Relaxed structures: R-3m KLuS2(0001) on Imma Ca3GeO(110)

6 cells of KLuS2(0001) on 2 of Ca3GeO(110), with [1-100] along [001]; the film is strained by −2.0% and −2.4% in the plane and +1.6% along its normal. The learned potential PET-MAD placed the film on the substrate, for up to three pairs of terminations. DFT then relaxed up to 6 Å on each side of the interface, with the rest of the substrate held and the rest of the film rigid, and the same atoms of each slab alone.

The interface (54 Ca, 18 Ge, 18 K, 18 Lu, 18 O and 36 S atoms), relaxed in r2SCAN+rVV10:
162
Lattice="-3.3475 5.7697 0 -9.9448 -5.7697 0 0 0 60.48" pbc="T T F"
Ge -9.963 -1.896 7.125
Ca -2.88 3.487 7.059
Ca -8.518 -4.513 7.175
Ca -7.123 -1.424 7.336
O -6.804 -3.586 8.362
O -3.251 1.999 8.533
Ca -10 -0.093 9.44
Ca -3.367 -0.02 9.372
Ca -11.312 -3.203 9.63
Ca -8.254 2.61 9.641
Ge -3.311 5.631 9.683
Ge -6.574 0.044 9.831
Ca -4.757 2.848 9.915
Ca -8.107 -2.813 10.022
O -6.659 3.83 10.959
O -9.931 -1.913 11.103
Ca -11.752 -1.048 12.242
Ca -5.073 -1.013 12.252
Ca -1.778 -0.712 12.345
Ca -8.447 -0.686 12.431
Ca -9.804 -3.76 12.519
Ge -9.962 1.93 12.451
Ge -3.303 1.899 12.474
Ca -6.505 2.01 12.519
O -9.941 -5.768 13.755
O -6.642 0.002 13.755
Ca -6.78 -2.005 14.992
Ca -3.481 3.764 14.992
Ge -9.953 -1.929 15.11
Ca -11.488 0.716 15.11
Ca -4.842 0.716 15.11
Ge -6.655 3.841 15.11
Ca -8.163 1.048 15.229
Ca -1.517 1.048 15.229
O -6.627 -3.845 16.465
O -3.328 1.925 16.465
Ca -8.438 -2.967 17.702
Ca -5.139 2.802 17.702
Ge -9.947 -5.761 17.82
Ca -11.759 -2.636 17.82
Ca -5.113 -2.636 17.82
Ge -6.648 0.009 17.82
Ca -9.822 0.086 17.939
Ca -3.175 0.086 17.939
O -9.959 -1.922 19.176
O -3.312 -1.922 19.176
Ca -10.096 -3.929 20.412
Ca -6.797 1.84 20.412
Ca -8.158 -1.208 20.531
Ge -9.971 1.917 20.531
Ge -3.325 1.917 20.531
Ca -4.859 4.562 20.531
Ca -11.48 -0.876 20.649
Ca -4.833 -0.876 20.649
O -9.943 -5.769 21.886
O -6.644 0.001 21.886
Ca -8.455 0.878 23.122
Ca -1.809 0.878 23.122
Ca -8.43 -4.56 23.241
Ge -9.964 -1.915 23.241
Ge -3.318 -1.915 23.241
Ca -5.131 1.21 23.241
Ca -6.492 -1.838 23.359
Ca -3.193 3.931 23.359
O -6.629 -3.846 24.596
O -3.33 1.924 24.596
Ca -11.553 -2.949 25.939
Ca -3.245 -0.064 25.896
Ge -13.269 -0.001 25.925
Ca -9.975 -0.023 25.926
Ca -8.249 2.846 25.888
Ca -8.254 -2.887 25.996
Ge -6.648 0.01 25.958
Ca -4.926 2.837 26.088
O -6.665 3.823 27.236
O -9.933 -1.949 27.326
Ca -10.033 -4.023 28.593
Ge -6.769 -3.878 28.569
Ca -11.643 -0.911 28.614
Ca -4.927 -0.819 28.625
Ge -3.228 1.976 28.633
Ca -8.139 -1.084 28.657
Ca -7.011 1.889 28.657
Ca -4.948 4.657 28.81
O -13.215 -0.062 30.078
O -6.588 -0.023 30.092
Ge -6.796 3.761 30.846
Ca -5.181 1.467 31.14
K -8.929 0.648 31.598
K -9.136 -3.524 31.708
K -2.136 0.582 31.693
Ca -2.813 4.369 31.802
Ca -5.981 -1.57 31.857
S -8.086 -1.454 33.796
S -11.449 0.423 33.782
S -4.831 0.491 33.763
S -1.49 2.483 33.819
S -8.176 2.406 33.89
S -4.737 4.326 33.853
Lu -6.989 -3.363 35.34
Lu -10.315 -1.433 35.332
Lu -3.674 -1.444 35.251
Lu -7.026 0.51 35.317
Lu -0.361 0.485 35.338
Lu -3.703 2.419 35.33
S -9.215 -3.361 36.792
S -5.89 -1.415 36.766
S -9.237 0.477 36.801
S -2.592 0.482 36.757
S -5.918 2.427 36.775
S -2.584 4.341 36.802
K -8.117 -1.426 39.011
K -11.448 0.497 39.011
K -4.802 0.497 39.011
K -8.133 2.421 39.011
K -1.487 2.421 39.011
K -4.818 4.344 39.011
S -7 -3.35 41.212
S -10.331 -1.426 41.212
S -3.685 -1.426 41.212
S -7.016 0.497 41.212
S -0.37 0.497 41.212
S -3.701 2.42 41.212
Lu -9.216 -3.349 42.698
Lu -5.901 -1.426 42.698
Lu -9.232 0.497 42.698
Lu -2.586 0.497 42.698
Lu -5.917 2.421 42.698
Lu -2.602 4.344 42.698
S -8.117 -1.425 44.183
S -11.448 0.498 44.183
S -4.802 0.498 44.183
S -8.133 2.422 44.183
S -1.487 2.422 44.183
S -4.819 4.345 44.183
K -7.001 -3.349 46.382
K -10.332 -1.426 46.382
K -3.686 -1.426 46.382
K -7.017 0.497 46.382
K -0.371 0.497 46.382
K -3.702 2.421 46.382
S -9.214 -3.353 48.532
S -5.9 -1.43 48.532
S -9.238 0.506 48.526
S -2.585 0.494 48.532
S -5.923 2.429 48.526
S -2.608 4.352 48.526
Lu -8.129 -1.411 50.021
Lu -11.446 0.486 50.034
Lu -4.814 0.512 50.021
Lu -8.131 2.409 50.034
Lu -1.499 2.436 50.021
Lu -4.816 4.332 50.034
S -7.001 -3.352 51.524
S -10.342 -1.41 51.512
S -3.686 -1.429 51.524
S -7.027 0.513 51.512
S -0.371 0.494 51.524
S -3.712 2.436 51.512
K -9.232 -3.321 53.426
K -5.917 -1.398 53.426
K -2.602 0.525 53.426

The strained slab of R-3m KLuS2(0001) alone (18 K, 18 Lu and 36 S atoms), relaxed in r2SCAN+rVV10:
72
Lattice="-3.3475 5.7697 0 -9.9448 -5.7697 0 0 0 34.56" pbc="T T F"
K -9.213 -3.362 6.597
K -2.783 0.349 6.563
K -8.947 0.605 6.588
S -11.393 0.477 8.408
S -1.506 2.404 8.416
S -8.086 -1.435 8.465
S -4.857 0.497 8.504
S -8.105 2.468 8.518
S -4.809 4.337 8.459
Lu -10.33 -1.445 9.941
Lu -0.372 0.47 9.92
Lu -3.732 2.425 9.917
Lu -6.963 -3.346 9.966
Lu -3.678 -1.4 9.955
Lu -7.002 0.526 9.979
S -9.213 -3.359 11.398
S -5.906 -1.419 11.45
S -9.246 0.479 11.428
S -2.564 0.527 11.42
S -2.59 4.345 11.4
S -5.91 2.44 11.451
K -8.114 -1.416 13.619
K -11.445 0.507 13.619
K -4.799 0.507 13.619
K -8.13 2.43 13.619
K -1.484 2.43 13.619
K -4.815 4.353 13.619
S -6.997 -3.34 15.82
S -10.329 -1.417 15.82
S -3.683 -1.417 15.82
S -7.014 0.506 15.82
S -0.368 0.506 15.82
S -3.699 2.43 15.82
Lu -9.213 -3.34 17.305
Lu -5.898 -1.416 17.305
Lu -9.229 0.507 17.305
Lu -2.583 0.507 17.305
Lu -5.914 2.43 17.305
Lu -2.599 4.353 17.305
S -8.115 -1.415 18.791
S -11.446 0.508 18.791
S -4.8 0.508 18.791
S -8.131 2.431 18.791
S -1.485 2.431 18.791
S -4.816 4.354 18.791
K -6.998 -3.34 20.99
K -10.329 -1.416 20.99
K -3.683 -1.416 20.99
K -7.014 0.507 20.99
K -0.368 0.507 20.99
K -3.699 2.43 20.99
S -9.212 -3.343 23.14
S -5.897 -1.42 23.14
S -9.235 0.515 23.134
S -2.582 0.503 23.14
S -5.92 2.438 23.134
S -2.606 4.362 23.134
Lu -8.127 -1.401 24.629
Lu -11.443 0.495 24.642
Lu -4.812 0.522 24.629
Lu -8.128 2.419 24.642
Lu -1.497 2.445 24.629
Lu -4.814 4.342 24.642
S -6.998 -3.342 26.132
S -10.339 -1.401 26.12
S -3.683 -1.419 26.132
S -7.024 0.522 26.12
S -0.369 0.504 26.132
S -3.709 2.446 26.12
K -9.229 -3.312 28.034
K -5.914 -1.389 28.034
K -2.599 0.535 28.034

The interface (54 Ca, 18 Ge, 18 K, 18 Lu, 18 O and 36 S atoms), relaxed in r2SCAN+rVV10:
162
Lattice="-3.3475 5.7697 0 -9.9448 -5.7697 0 0 0 60.48" pbc="T T F"
O -3.311 5.613 6.508
Ca -2.651 3.784 7.244
Ca -8.615 -4.565 7.444
Ca -1.782 0.26 7.414
Ca -8.481 0.918 7.525
Ca -5.13 1.256 7.616
Ge -9.687 -1.805 7.685
Ge -6.911 3.677 7.652
Ca -6.562 -1.841 7.791
O -3.294 1.864 8.705
O -6.657 -3.849 8.847
Ca -11.454 -3.15 10.13
Ca -10.179 -0.079 10.119
Ge -6.633 0.027 10.23
Ca -3.532 -0.044 10.164
Ca -4.834 3.106 10.226
Ca -8.207 -2.819 10.336
Ca -8.189 2.637 10.289
Ge -3.358 5.761 10.271
O -9.972 -1.925 11.597
O -3.315 -1.906 11.592
Ca -11.768 -1.043 12.798
Ca -5.122 -1.043 12.798
Ge -6.63 -3.837 12.917
Ca -8.443 -0.712 12.917
Ca -1.797 -0.712 12.917
Ge -3.332 1.933 12.917
Ca -9.804 -3.76 13.035
Ca -6.505 2.01 13.035
O -9.941 -5.768 14.272
O -6.642 0.002 14.272
Ca -6.78 -2.005 15.508
Ca -3.481 3.764 15.508
Ge -9.953 -1.929 15.627
Ca -11.488 0.716 15.627
Ca -4.842 0.716 15.627
Ge -6.655 3.841 15.627
Ca -8.163 1.048 15.745
Ca -1.517 1.048 15.745
O -6.627 -3.845 16.982
O -3.328 1.925 16.982
Ca -8.438 -2.967 18.219
Ca -5.139 2.802 18.219
Ge -9.947 -5.761 18.337
Ca -11.759 -2.636 18.337
Ca -5.113 -2.636 18.337
Ge -6.648 0.009 18.337
Ca -9.822 0.086 18.456
Ca -3.175 0.086 18.456
O -9.959 -1.922 19.692
O -3.312 -1.922 19.692
Ca -10.096 -3.929 20.929
Ca -6.797 1.84 20.929
Ca -8.158 -1.208 21.047
Ge -9.971 1.917 21.047
Ge -3.325 1.917 21.047
Ca -4.859 4.562 21.047
Ca -11.48 -0.876 21.166
Ca -4.833 -0.876 21.166
O -9.943 -5.769 22.402
O -6.644 0.001 22.402
Ca -8.455 0.878 23.639
Ca -1.809 0.878 23.639
Ca -8.43 -4.56 23.758
Ge -9.964 -1.915 23.758
Ge -3.318 -1.915 23.758
Ca -5.131 1.21 23.758
Ca -6.492 -1.838 23.876
Ca -3.193 3.931 23.876
O -6.637 -3.836 25.08
O -3.33 1.918 25.108
Ca -3.481 -0.114 26.352
Ca -10.166 -0.016 26.366
Ge -6.602 0.002 26.413
Ca -1.556 2.674 26.425
Ca -8.139 -2.672 26.492
Ge -3.38 5.745 26.537
Ca -8.164 2.586 26.55
Ca -4.881 2.885 26.639
O -9.967 -1.89 27.834
O -6.627 3.828 27.962
Ge -6.752 -3.886 28.951
Ca -9.687 -3.776 29.054
Ca -5.282 -1.201 29.078
Ca -11.714 -1.085 29.058
Ca -1.82 -0.672 29.097
Ca -8.358 -0.51 29.133
Ge -3.175 1.987 29.108
Ca -6.301 1.934 29.664
O -6.602 -0.041 30.278
K -7.768 -1.665 32.464
K -4.698 0.315 32.516
K -1.472 2.238 32.553
S -9.064 -3.553 34.416
S -9.063 0.291 34.422
S -5.772 2.248 34.438
S -5.709 -1.637 34.487
S -2.44 0.28 34.469
S -2.469 4.173 34.459
Lu -6.833 -3.58 35.893
Lu -10.173 -1.608 35.897
Lu -3.517 -1.64 35.944
Lu -6.873 0.306 35.918
Lu -0.207 0.299 35.915
Lu -3.558 2.241 35.93
S -7.954 -1.644 37.394
S -11.289 0.3 37.404
S -4.645 0.301 37.414
S -7.981 2.212 37.417
S -1.325 2.224 37.401
S -4.655 4.152 37.425
K -9.054 -3.555 39.601
K -5.739 -1.632 39.601
K -9.07 0.291 39.601
K -2.424 0.291 39.601
K -5.756 2.214 39.601
K -2.441 4.138 39.601
S -6.839 -3.554 41.802
S -10.17 -1.631 41.802
S -3.524 -1.631 41.802
S -6.855 0.292 41.802
S -0.209 0.292 41.802
S -3.54 2.215 41.802
Lu -7.955 -1.632 43.287
Lu -11.286 0.292 43.287
Lu -4.64 0.292 43.287
Lu -7.971 2.215 43.287
Lu -1.325 2.215 43.287
Lu -4.656 4.138 43.287
S -9.054 -3.556 44.773
S -5.739 -1.633 44.773
S -9.07 0.29 44.773
S -2.424 0.29 44.773
S -5.755 2.213 44.773
S -2.44 4.137 44.773
K -6.839 -3.555 46.971
K -10.17 -1.632 46.971
K -3.524 -1.632 46.971
K -6.855 0.291 46.971
K -0.209 0.291 46.971
K -3.54 2.214 46.971
S -7.957 -1.629 49.122
S -11.282 0.282 49.116
S -4.642 0.294 49.122
S -7.967 2.205 49.116
S -1.327 2.218 49.122
S -4.652 4.129 49.116
Lu -9.047 -3.574 50.611
Lu -5.732 -1.65 50.611
Lu -9.08 0.298 50.624
Lu -2.418 0.273 50.611
Lu -5.765 2.222 50.624
Lu -2.45 4.145 50.624
S -6.83 -3.572 52.102
S -10.173 -1.631 52.114
S -3.515 -1.648 52.102
S -6.858 0.292 52.114
S -0.201 0.275 52.102
S -3.543 2.216 52.114
K -7.938 -1.659 54.016
K -4.623 0.264 54.016
K -1.308 2.187 54.016
